Crystal record: Ba6AlSbAs (P-6)

Ba6AlSbAs was modelled from Ba6GaSb2 (P-62m; itself a constructed crystal) by replacing 50% of the Sb by Bi in an ordered pattern, then replacing Ga by Al, then replacing Bi by As.

Method
r2SCAN: meta-GGA DFT (VASP), gave the structure
HSE06: hybrid DFT (VASP), at the r2SCAN geometry
PBEsol: plane-wave DFT (VASP), relaxed for itself
PET-OMat-S: machine-learned potential, relaxed for itself

Computing times, on virtual CPUs of a shared Intel Xeon server
Method | k-points | One run
r2SCAN (VASP) | 4×4×6 | 4.8 min on 4 CPUs
PBEsol (VASP) | 4×4×6 | 2.9 min on 2 CPUs
r2SCAN-L (VASP) | 4×4×6 | 4.7 min on 2 CPUs
HSE06 (VASP) | 4×4×6 | 6.8 min on 16 CPUs
PET-OMat-S | n/a | under 1 s on 1 CPU
One run is the wall time to compute the 9-atom cell from scratch, at fixed geometry with those k-points, plus any analysis of its bands, orbitals and charges, which differs between methods. HSE06 (VASP) takes its exact exchange from every second k-point along each axis.

HSE06 tends to make a metal's bands too wide and its moments too large, so a GGA is often nearer to measurement. The density of states is a broadened average over interpolated bands, and can be 20% or more from the value at the Fermi level itself.

Properties
Property | Method and value
Formation energy (eV/atom) | r2SCAN gives −0.758, PBEsol gives −0.632, PET-OMat-S gives −0.596
Volume per atom (Å³) | r2SCAN gives 41.09, PBEsol gives 38.64, PET-OMat-S gives 42.15
Bulk modulus (GPa) | PET-OMat-S gives 22
Density of states at E_F (states/eV per atom) | r2SCAN gives 0.76, HSE06 gives 0.59, PBEsol gives 0.81

It has no band gap in r2SCAN, and the states at the Fermi level are mainly Ba d. It has none in HSE06 either.

Stability
At 0 K, PET-OMat-S finds no imaginary vibration in a supercell of 18 atoms.

Structure
data_Ba6AlSbAs
_symmetry_space_group_name_H-M 'P-6'
_symmetry_Int_Tables_number 174
_cell_length_a 8.942
_cell_length_b 8.942
_cell_length_c 5.34
_cell_angle_alpha 90
_cell_angle_beta 90
_cell_angle_gamma 120
loop_
_atom_site_label
_atom_site_fract_x
_atom_site_fract_y
_atom_site_fract_z
Al1 0 0 0
As1 0.3333 0.6667 0.5
Sb1 0.6667 0.3333 0.5
Ba1 0.0038 0.4267 0
Ba2 0.2516 0.2681 0.5